Relaxed structures from a DFT study of the reaction GaCH3(g) → GaCH3* (adsorption of a growth species) on clean GaN(0001)-2×2 with Ga adatoms

They can include metastable forms and reference structures, such as a clean host or a free molecule. Learned potentials proposed many of the starting structures, and made any amorphous part.

A slab (B3F9Ga51H9N48), relaxed in r2SCAN+rVV10 with the first 45 atoms held:
120
Lattice="11.0051 0 0 -5.5026 9.5307 0 0 0 30" pbc="T T F"
F 3.091 1.156 6
F 8.459 2.099 6
F -0.544 3.099 6
F -2.412 4.332 6
F 2.956 5.276 6
F 4.958 6.276 6
F 3.091 7.509 6
F -2.546 8.453 6
F -0.544 9.453 6
B 3.668 0 6.457
B -1.834 3.177 6.457
B 3.668 6.354 6.457
H 9.171 0 6.987
H 0.917 1.588 6.987
H 6.42 1.588 6.987
H 3.668 3.177 6.987
H 0.917 4.765 6.987
H 6.42 4.765 6.987
H -1.834 6.354 6.987
H -4.585 7.942 6.987
H 0.917 7.942 6.987
N 3.668 0 7.997
N 9.171 0 7.997
N 0.917 1.588 7.997
N 6.42 1.588 7.997
N -1.834 3.177 7.997
N 3.668 3.177 7.997
N 0.917 4.765 7.997
N 6.42 4.765 7.997
N -1.834 6.354 7.997
N 3.668 6.354 7.997
N -4.585 7.942 7.997
N 0.917 7.942 7.997
Ga 1.834 0 8.635
Ga 7.337 0 8.635
Ga -0.917 1.588 8.635
Ga 4.586 1.588 8.635
Ga 1.834 3.177 8.635
Ga 7.337 3.177 8.635
Ga -0.917 4.765 8.635
Ga 4.585 4.765 8.635
Ga -3.668 6.354 8.635
Ga 1.834 6.354 8.635
Ga -0.917 7.942 8.635
Ga 4.585 7.942 8.635
N 1.825 0.005 10.578
N -0.908 1.583 10.578
N 4.589 1.595 10.577
N 1.832 3.173 10.57
N 7.328 3.182 10.578
N -0.914 4.771 10.577
N 4.595 4.76 10.578
N 7.334 6.349 10.57
N 1.825 6.359 10.578
N -0.908 7.937 10.578
N 4.589 7.948 10.577
N 1.832 9.526 10.57
Ga 9.171 0.003 11.223
Ga 6.422 1.59 11.223
Ga 3.669 3.18 11.223
Ga 9.17 3.175 11.206
Ga 0.919 4.767 11.223
Ga -1.834 6.357 11.223
Ga 3.667 6.352 11.206
Ga -4.583 7.944 11.223
Ga -1.835 9.529 11.206
Ga 0.917 1.587 11.25
Ga 6.419 4.764 11.251
Ga 0.917 7.941 11.25
N 9.168 3.172 13.147
N 3.666 6.349 13.147
N -1.837 9.526 13.147
N 9.166 0.005 13.156
N 0.918 1.59 13.215
N 6.426 1.587 13.156
N 3.664 3.182 13.156
N 0.924 4.764 13.156
N 6.42 4.767 13.215
N -1.839 6.359 13.156
N -4.579 7.941 13.156
N 0.918 7.943 13.216
Ga 7.352 0.026 13.828
Ga 4.585 1.587 13.798
Ga 10.057 1.59 13.822
Ga 1.849 3.203 13.828
Ga 7.354 3.151 13.822
Ga -0.918 4.764 13.798
Ga 4.554 4.767 13.822
Ga 1.851 6.327 13.822
Ga -3.653 6.38 13.828
Ga -0.948 7.944 13.822
Ga 4.585 7.941 13.798
Ga -3.651 9.505 13.822
N 4.585 1.588 15.668
N -0.918 4.765 15.668
N 4.585 7.942 15.668
N 7.351 0.025 15.798
N 10.058 1.588 15.794
N 1.848 3.201 15.798
N 7.352 3.151 15.794
N 4.556 4.765 15.794
N 1.849 6.328 15.794
N -3.654 6.378 15.798
N -0.947 7.942 15.794
N -3.653 9.505 15.794
Ga 0.916 1.587 16.111
Ga 6.419 4.764 16.11
Ga 0.916 7.941 16.111
Ga 3.682 0.024 16.547
Ga 6.392 1.589 16.547
Ga -1.821 3.201 16.547
Ga 3.682 3.153 16.547
Ga 0.889 4.766 16.548
Ga -1.82 6.33 16.547
Ga 3.682 6.377 16.547
Ga 6.392 7.943 16.547
Ga 3.682 9.507 16.547
Ga 4.585 1.589 18.201
Ga -0.917 4.765 18.201
Ga 4.585 7.942 18.201

A slab (B3CF9Ga52H12N48), relaxed in r2SCAN+rVV10 with the first 45 atoms held:
125
Lattice="11.0051 0 0 -5.5026 9.5307 0 0 0 30" pbc="T T F"
F 3.091 1.156 6
F 8.459 2.099 6
F -0.544 3.099 6
F -2.412 4.332 6
F 2.956 5.276 6
F 4.958 6.276 6
F 3.091 7.509 6
F -2.546 8.453 6
F -0.544 9.453 6
B 3.668 0 6.457
B -1.834 3.177 6.457
B 3.668 6.354 6.457
H 9.171 0 6.987
H 0.917 1.588 6.987
H 6.42 1.588 6.987
H 3.668 3.177 6.987
H 0.917 4.765 6.987
H 6.42 4.765 6.987
H -1.834 6.354 6.987
H -4.585 7.942 6.987
H 0.917 7.942 6.987
N 3.668 0 7.997
N 9.171 0 7.997
N 0.917 1.588 7.997
N 6.42 1.588 7.997
N -1.834 3.177 7.997
N 3.668 3.177 7.997
N 0.917 4.765 7.997
N 6.42 4.765 7.997
N -1.834 6.354 7.997
N 3.668 6.354 7.997
N -4.585 7.942 7.997
N 0.917 7.942 7.997
Ga 1.834 0 8.635
Ga 7.337 0 8.635
Ga -0.917 1.588 8.635
Ga 4.586 1.588 8.635
Ga 1.834 3.177 8.635
Ga 7.337 3.177 8.635
Ga -0.917 4.765 8.635
Ga 4.585 4.765 8.635
Ga -3.668 6.354 8.635
Ga 1.834 6.354 8.635
Ga -0.917 7.942 8.635
Ga 4.585 7.942 8.635
N 1.826 0.002 10.584
N -0.907 1.582 10.578
N 4.588 1.594 10.578
N 1.831 3.172 10.571
N 7.329 3.179 10.573
N -0.915 4.775 10.576
N 4.592 4.76 10.573
N 1.823 6.358 10.578
N 7.336 6.352 10.564
N -0.911 7.937 10.584
N 4.592 7.949 10.577
N 1.832 9.525 10.571
Ga 3.668 0 11.21
Ga 9.172 0.001 11.222
Ga 6.423 1.592 11.222
Ga -1.835 3.176 11.203
Ga 3.669 3.182 11.222
Ga 0.917 4.766 11.222
Ga 6.421 4.767 11.239
Ga -1.841 6.355 11.233
Ga 3.668 6.353 11.203
Ga -4.581 7.936 11.233
Ga 0.917 1.586 11.251
Ga 0.916 7.94 11.251
N -1.834 3.175 13.137
N 3.667 6.353 13.137
N 3.668 0 13.163
N 9.164 0.005 13.158
N 0.918 1.587 13.221
N 6.427 1.592 13.156
N 3.667 3.185 13.156
N 0.924 4.762 13.158
N 6.422 4.769 13.177
N -1.853 6.356 13.17
N -4.575 7.927 13.169
N 0.916 7.942 13.221
Ga 7.35 0.03 13.823
Ga 4.592 1.6 13.781
Ga 10.049 1.594 13.816
Ga 1.853 3.204 13.822
Ga 7.348 3.183 13.821
Ga -0.92 4.763 13.797
Ga 4.586 4.778 13.821
Ga 1.858 6.323 13.816
Ga -0.952 7.933 13.816
Ga 4.585 7.938 13.797
Ga -3.659 9.495 13.816
Ga 7.329 6.341 13.884
N 4.598 1.611 15.693
N 7.363 3.166 15.738
N -0.912 4.765 15.671
N 4.563 4.783 15.739
N 4.583 7.947 15.671
N 7.341 0.025 15.809
N 10.059 1.582 15.788
N 1.853 3.193 15.809
N 1.843 6.326 15.788
N 7.328 6.338 15.832
N -0.948 7.942 15.801
N -3.652 9.503 15.802
Ga 0.908 1.584 16.105
Ga 0.919 7.932 16.105
Ga 3.68 0.019 16.46
Ga 6.43 1.636 16.462
Ga -1.84 3.199 16.506
Ga 3.705 3.209 16.459
Ga 6.402 4.735 16.513
Ga -1.849 6.317 16.549
Ga 3.69 6.36 16.508
Ga 6.395 7.911 16.548
Ga 0.886 4.768 16.56
Ga 3.685 9.505 16.559
Ga 4.526 1.489 18.207
Ga -0.94 4.745 18.198
Ga 4.58 7.914 18.197
Ga 5.789 3.653 18.606
C 5.822 3.727 20.578
H 6.504 4.523 20.88
H 6.159 2.786 21.012
H 4.825 3.952 20.956

A slab (B3CF9Ga52H12N48), relaxed in r2SCAN+rVV10 with the first 45 atoms held:
125
Lattice="11.0051 0 0 -5.5026 9.5307 0 0 0 30" pbc="T T F"
F 3.091 1.156 6
F 8.459 2.099 6
F -0.544 3.099 6
F -2.412 4.332 6
F 2.956 5.276 6
F 4.958 6.276 6
F 3.091 7.509 6
F -2.546 8.453 6
F -0.544 9.453 6
B 3.668 0 6.457
B -1.834 3.177 6.457
B 3.668 6.354 6.457
H 9.171 0 6.987
H 0.917 1.588 6.987
H 6.42 1.588 6.987
H 3.668 3.177 6.987
H 0.917 4.765 6.987
H 6.42 4.765 6.987
H -1.834 6.354 6.987
H -4.585 7.942 6.987
H 0.917 7.942 6.987
N 3.668 0 7.997
N 9.171 0 7.997
N 0.917 1.588 7.997
N 6.42 1.588 7.997
N -1.834 3.177 7.997
N 3.668 3.177 7.997
N 0.917 4.765 7.997
N 6.42 4.765 7.997
N -1.834 6.354 7.997
N 3.668 6.354 7.997
N -4.585 7.942 7.997
N 0.917 7.942 7.997
Ga 1.834 0 8.635
Ga 7.337 0 8.635
Ga -0.917 1.588 8.635
Ga 4.586 1.588 8.635
Ga 1.834 3.177 8.635
Ga 7.337 3.177 8.635
Ga -0.917 4.765 8.635
Ga 4.585 4.765 8.635
Ga -3.668 6.354 8.635
Ga 1.834 6.354 8.635
Ga -0.917 7.942 8.635
Ga 4.585 7.942 8.635
N 1.827 0.003 10.584
N -0.907 1.584 10.58
N 4.586 1.592 10.577
N 1.832 3.171 10.57
N 7.328 3.183 10.578
N -0.917 4.774 10.576
N 4.595 4.76 10.58
N 1.826 6.356 10.573
N 7.336 6.351 10.576
N -0.911 7.937 10.572
N 4.589 7.948 10.578
N 1.833 9.529 10.565
Ga 9.168 0.003 11.222
Ga 6.42 1.59 11.22
Ga -1.834 3.177 11.206
Ga 3.67 3.178 11.222
Ga 0.917 4.767 11.219
Ga -1.829 6.363 11.233
Ga 3.665 6.351 11.205
Ga -4.585 7.944 11.227
Ga 0.913 7.941 11.239
Ga -1.83 9.523 11.217
Ga 0.918 1.587 11.251
Ga 6.42 4.765 11.25
N 6.422 1.588 13.147
N 9.17 3.17 13.149
N 0.919 4.763 13.147
N 3.661 6.35 13.147
N 9.162 0.004 13.157
N 0.92 1.588 13.221
N 3.666 3.184 13.158
N 6.422 4.768 13.221
N -1.828 6.37 13.17
N -4.585 7.941 13.172
N 0.914 7.943 13.177
N -1.827 9.515 13.161
Ga 7.326 0.004 13.827
Ga 4.587 1.585 13.797
Ga 10.055 1.587 13.817
Ga 7.354 3.142 13.816
Ga 1.849 3.212 13.821
Ga -0.916 4.766 13.796
Ga 4.552 4.77 13.817
Ga 1.826 6.349 13.82
Ga -3.641 6.378 13.821
Ga 4.57 7.941 13.781
Ga -3.64 9.506 13.816
Ga -0.904 7.944 13.879
N 7.332 0.027 15.743
N 4.582 1.592 15.671
N -0.921 4.761 15.671
N 1.83 6.325 15.738
N 4.559 7.942 15.693
N 10.064 1.581 15.805
N 1.853 3.197 15.792
N 7.357 3.155 15.788
N 4.561 4.773 15.805
N -3.653 6.38 15.805
N -0.9 7.942 15.828
N -3.653 9.503 15.802
Ga 0.924 1.593 16.105
Ga 6.426 4.758 16.105
Ga 6.403 1.573 16.507
Ga 0.901 4.782 16.506
Ga -1.794 6.349 16.548
Ga 3.623 6.368 16.461
Ga 0.95 7.941 16.514
Ga 6.396 7.942 16.461
Ga 3.623 9.517 16.46
Ga 3.708 0.005 16.55
Ga 3.682 3.149 16.559
Ga -1.821 3.205 16.56
Ga 4.615 1.58 18.197
Ga -0.888 4.775 18.198
Ga 4.698 7.945 18.206
Ga 2.19 7.93 18.609
C 2.109 7.936 20.58
H 1.07 7.8 20.881
H 2.711 7.134 21.006
H 2.468 8.89 20.967

A slab (B3CF9Ga52H12N48), relaxed in r2SCAN+rVV10 with the first 45 atoms held:
125
Lattice="11.0051 0 0 -5.5026 9.5307 0 0 0 30" pbc="T T F"
F 3.091 1.156 6
F 8.459 2.099 6
F -0.544 3.099 6
F -2.412 4.332 6
F 2.956 5.276 6
F 4.958 6.276 6
F 3.091 7.509 6
F -2.546 8.453 6
F -0.544 9.453 6
B 3.668 0 6.457
B -1.834 3.177 6.457
B 3.668 6.354 6.457
H 9.171 0 6.987
H 0.917 1.588 6.987
H 6.42 1.588 6.987
H 3.668 3.177 6.987
H 0.917 4.765 6.987
H 6.42 4.765 6.987
H -1.834 6.354 6.987
H -4.585 7.942 6.987
H 0.917 7.942 6.987
N 3.668 0 7.997
N 9.171 0 7.997
N 0.917 1.588 7.997
N 6.42 1.588 7.997
N -1.834 3.177 7.997
N 3.668 3.177 7.997
N 0.917 4.765 7.997
N 6.42 4.765 7.997
N -1.834 6.354 7.997
N 3.668 6.354 7.997
N -4.585 7.942 7.997
N 0.917 7.942 7.997
Ga 1.834 0 8.635
Ga 7.337 0 8.635
Ga -0.917 1.588 8.635
Ga 4.586 1.588 8.635
Ga 1.834 3.177 8.635
Ga 7.337 3.177 8.635
Ga -0.917 4.765 8.635
Ga 4.585 4.765 8.635
Ga -3.668 6.354 8.635
Ga 1.834 6.354 8.635
Ga -0.917 7.942 8.635
Ga 4.585 7.942 8.635
N 1.824 0.005 10.58
N -0.907 1.585 10.578
N 4.588 1.595 10.578
N 1.832 3.175 10.576
N 7.328 3.183 10.58
N -0.91 4.77 10.576
N 4.592 4.761 10.584
N 7.333 6.349 10.57
N 1.826 6.356 10.572
N -0.91 7.937 10.573
N 4.588 7.945 10.577
N 1.833 9.528 10.565
Ga 9.172 0.001 11.22
Ga 6.423 1.588 11.222
Ga -1.834 3.177 11.206
Ga 3.669 3.178 11.227
Ga 0.921 4.774 11.233
Ga -1.833 6.355 11.22
Ga 3.66 6.353 11.217
Ga -4.585 7.944 11.222
Ga 0.918 7.938 11.239
Ga -1.834 9.526 11.205
Ga 0.917 1.588 11.251
Ga 6.418 4.765 11.251
N 9.169 0.002 13.146
N 9.166 3.173 13.149
N -1.837 6.355 13.146
N -1.834 9.523 13.147
N 0.918 1.592 13.221
N 6.427 1.583 13.156
N 3.667 3.177 13.172
N 0.928 4.778 13.17
N 6.418 4.768 13.221
N 3.651 6.352 13.16
N -4.578 7.944 13.158
N 0.919 7.94 13.177
Ga 4.592 1.574 13.781
Ga 10.049 1.586 13.816
Ga 7.352 3.147 13.817
Ga 1.841 3.213 13.821
Ga -0.918 4.766 13.797
Ga 4.55 4.778 13.816
Ga -3.646 6.384 13.821
Ga -0.917 7.933 13.821
Ga 4.582 7.942 13.797
Ga -3.648 9.504 13.817
Ga 1.844 9.524 13.826
Ga 1.829 6.366 13.879
N 7.363 0.01 15.743
N 4.598 1.565 15.693
N -0.92 4.76 15.671
N -0.94 7.925 15.738
N 4.591 7.941 15.671
N 10.059 1.595 15.788
N 1.849 3.203 15.805
N 7.342 3.152 15.805
N 4.554 4.765 15.802
N -3.66 6.381 15.792
N 1.826 6.369 15.828
N -3.649 9.513 15.806
Ga 0.908 1.59 16.105
Ga 6.421 4.773 16.105
Ga 6.43 1.542 16.46
Ga 3.68 3.156 16.46
Ga 0.893 4.798 16.548
Ga -1.812 6.348 16.506
Ga 3.653 6.391 16.55
Ga 0.899 7.97 16.514
Ga -1.799 9.498 16.461
Ga 3.663 9.508 16.507
Ga -1.817 3.203 16.559
Ga 6.389 7.94 16.559
Ga 4.53 1.689 18.208
Ga -0.923 4.795 18.198
Ga 4.564 7.963 18.197
Ga 0.271 9.044 18.607
C 0.33 8.975 20.578
H 0.693 7.991 20.875
H 6.519 0.204 20.955
H -0.653 9.14 21.018

A slab (B3CF9Ga52H12N48), relaxed in r2SCAN+rVV10 with the first 45 atoms held:
125
Lattice="11.0051 0 0 -5.5026 9.5307 0 0 0 30" pbc="T T F"
F 3.091 1.156 6
F 8.459 2.099 6
F -0.544 3.099 6
F -2.412 4.332 6
F 2.956 5.276 6
F 4.958 6.276 6
F 3.091 7.509 6
F -2.546 8.453 6
F -0.544 9.453 6
B 3.668 0 6.457
B -1.834 3.177 6.457
B 3.668 6.354 6.457
H 9.171 0 6.987
H 0.917 1.588 6.987
H 6.42 1.588 6.987
H 3.668 3.177 6.987
H 0.917 4.765 6.987
H 6.42 4.765 6.987
H -1.834 6.354 6.987
H -4.585 7.942 6.987
H 0.917 7.942 6.987
N 3.668 0 7.997
N 9.171 0 7.997
N 0.917 1.588 7.997
N 6.42 1.588 7.997
N -1.834 3.177 7.997
N 3.668 3.177 7.997
N 0.917 4.765 7.997
N 6.42 4.765 7.997
N -1.834 6.354 7.997
N 3.668 6.354 7.997
N -4.585 7.942 7.997
N 0.917 7.942 7.997
Ga 1.834 0 8.635
Ga 7.337 0 8.635
Ga -0.917 1.588 8.635
Ga 4.586 1.588 8.635
Ga 1.834 3.177 8.635
Ga 7.337 3.177 8.635
Ga -0.917 4.765 8.635
Ga 4.585 4.765 8.635
Ga -3.668 6.354 8.635
Ga 1.834 6.354 8.635
Ga -0.917 7.942 8.635
Ga 4.585 7.942 8.635
N 1.824 0.007 10.576
N 7.337 0 10.572
N -0.913 1.584 10.58
N 4.59 1.597 10.576
N 1.833 3.177 10.572
N 7.329 3.177 10.58
N -0.913 4.769 10.575
N 4.589 4.759 10.58
N 7.333 6.348 10.568
N 1.828 6.355 10.58
N -0.906 7.937 10.576
N 4.586 7.949 10.576
Ga 3.669 0.001 11.199
Ga 9.174 0.001 11.231
Ga 0.913 1.594 11.243
Ga 6.418 1.589 11.231
Ga -1.835 3.178 11.214
Ga 3.668 3.177 11.231
Ga 0.916 4.768 11.231
Ga 6.415 4.758 11.242
Ga -1.832 6.354 11.216
Ga 3.669 6.354 11.214
Ga -4.587 7.944 11.216
Ga 0.923 7.942 11.242
N 3.667 -0.001 13.137
N -1.837 6.357 13.146
N -4.582 7.942 13.147
N 9.174 0 13.171
N 0.911 1.602 13.2
N 6.418 1.585 13.171
N -1.836 3.181 13.162
N 3.664 3.174 13.171
N 0.915 4.768 13.17
N 6.412 4.754 13.2
N 3.672 6.356 13.162
N 0.932 7.944 13.199
Ga 7.355 0.026 13.83
Ga 4.577 1.576 13.83
Ga 10.056 1.594 13.826
Ga 7.351 3.149 13.826
Ga 1.846 3.207 13.832
Ga -0.925 4.777 13.829
Ga 4.552 4.764 13.825
Ga 1.854 6.33 13.825
Ga -3.661 6.369 13.791
Ga -0.936 7.945 13.786
Ga 4.599 7.942 13.831
Ga -3.658 9.516 13.788
N 1.834 0.002 15.734
N 4.561 1.549 15.725
N -0.94 4.807 15.725
N 7.331 6.348 15.734
N -0.914 7.945 15.732
N 4.634 7.944 15.727
N 7.368 0.023 15.805
N 10.053 1.605 15.803
N 7.344 3.139 15.802
N 1.836 3.216 15.807
N 4.547 4.753 15.801
N 1.863 6.331 15.801
Ga 0.909 1.6 16.088
Ga 6.408 4.749 16.089
Ga 0.932 7.943 16.087
Ga -1.859 6.395 16.523
Ga -4.54 7.941 16.527
Ga -1.855 9.494 16.53
Ga 6.394 1.57 16.57
Ga 3.663 3.147 16.571
Ga -1.836 3.211 16.574
Ga 0.889 4.787 16.576
Ga 3.696 6.37 16.572
Ga 3.698 9.519 16.575
Ga 4.602 1.617 18.288
Ga -0.915 4.758 18.295
Ga 4.562 7.941 18.295
Ga -2.751 7.94 18.486
C -2.739 7.924 20.447
H -3.254 7.037 20.818
H -1.713 7.918 20.818
H -3.243 8.812 20.829

A slab (B3CF9Ga52H12N48), relaxed in r2SCAN+rVV10 with the first 45 atoms held:
125
Lattice="11.0051 0 0 -5.5026 9.5307 0 0 0 30" pbc="T T F"
F 3.091 1.156 6
F 8.459 2.099 6
F -0.544 3.099 6
F -2.412 4.332 6
F 2.956 5.276 6
F 4.958 6.276 6
F 3.091 7.509 6
F -2.546 8.453 6
F -0.544 9.453 6
B 3.668 0 6.457
B -1.834 3.177 6.457
B 3.668 6.354 6.457
H 9.171 0 6.987
H 0.917 1.588 6.987
H 6.42 1.588 6.987
H 3.668 3.177 6.987
H 0.917 4.765 6.987
H 6.42 4.765 6.987
H -1.834 6.354 6.987
H -4.585 7.942 6.987
H 0.917 7.942 6.987
N 3.668 0 7.997
N 9.171 0 7.997
N 0.917 1.588 7.997
N 6.42 1.588 7.997
N -1.834 3.177 7.997
N 3.668 3.177 7.997
N 0.917 4.765 7.997
N 6.42 4.765 7.997
N -1.834 6.354 7.997
N 3.668 6.354 7.997
N -4.585 7.942 7.997
N 0.917 7.942 7.997
Ga 1.834 0 8.635
Ga 7.337 0 8.635
Ga -0.917 1.588 8.635
Ga 4.586 1.588 8.635
Ga 1.834 3.177 8.635
Ga 7.337 3.177 8.635
Ga -0.917 4.765 8.635
Ga 4.585 4.765 8.635
Ga -3.668 6.354 8.635
Ga 1.834 6.354 8.635
Ga -0.917 7.942 8.635
Ga 4.585 7.942 8.635
N 1.825 0.005 10.578
N -0.908 1.583 10.578
N 4.59 1.594 10.578
N 1.832 3.174 10.57
N 7.328 3.181 10.58
N -0.916 4.772 10.577
N 4.597 4.759 10.578
N 7.334 6.35 10.57
N 1.822 6.36 10.578
N -0.91 7.937 10.58
N 4.589 7.948 10.576
N 1.832 9.527 10.57
Ga 9.171 0.003 11.223
Ga 0.917 1.588 11.249
Ga 6.423 1.589 11.226
Ga 3.669 3.179 11.222
Ga 9.17 3.175 11.207
Ga 0.917 4.767 11.221
Ga -1.836 6.357 11.226
Ga 3.666 6.35 11.2
Ga -4.584 7.943 11.223
Ga -1.836 9.529 11.207
Ga 6.422 4.765 11.251
Ga 0.915 7.944 11.25
N 9.169 3.171 13.148
N 3.662 6.343 13.137
N -1.839 9.528 13.148
N 9.168 0.004 13.155
N 0.918 1.592 13.214
N 6.429 1.584 13.163
N 3.666 3.181 13.156
N 0.92 4.764 13.154
N 6.425 4.769 13.219
N -1.843 6.36 13.163
N -4.581 7.942 13.156
N 0.915 7.95 13.217
Ga 7.36 0.026 13.84
Ga 4.585 1.587 13.801
Ga 10.058 1.588 13.822
Ga 7.356 3.15 13.821
Ga 1.85 3.206 13.824
Ga -0.92 4.764 13.801
Ga 4.556 4.768 13.816
Ga 1.848 6.33 13.813
Ga -3.658 6.388 13.84
Ga -0.952 7.946 13.822
Ga 4.579 7.933 13.794
Ga -3.654 9.506 13.821
N 4.589 1.585 15.675
N -0.924 4.765 15.674
N 4.568 7.911 15.673
N 7.372 0.016 15.824
N 10.06 1.576 15.792
N 7.356 3.147 15.796
N 1.851 3.206 15.796
N 4.563 4.767 15.785
N 1.841 6.334 15.778
N -3.671 6.393 15.825
N -0.955 7.945 15.796
N -3.663 9.503 15.79
Ga 0.919 1.593 16.105
Ga 6.424 4.76 16.099
Ga 0.909 7.943 16.097
Ga 3.67 0.025 16.543
Ga -1.815 3.189 16.543
Ga 3.687 3.162 16.542
Ga 0.892 4.773 16.542
Ga 3.681 6.385 16.535
Ga 6.4 1.584 16.552
Ga -1.827 6.333 16.554
Ga 6.341 7.96 16.558
Ga 3.723 9.465 16.567
Ga 4.585 1.59 18.2
Ga -0.914 4.76 18.201
Ga 4.888 8.414 18.567
Ga 3.666 6.492 19.091
H 2.649 4.31 19.92
C 2.742 5.312 20.341
H 1.738 5.716 20.493
H 3.252 5.273 21.303
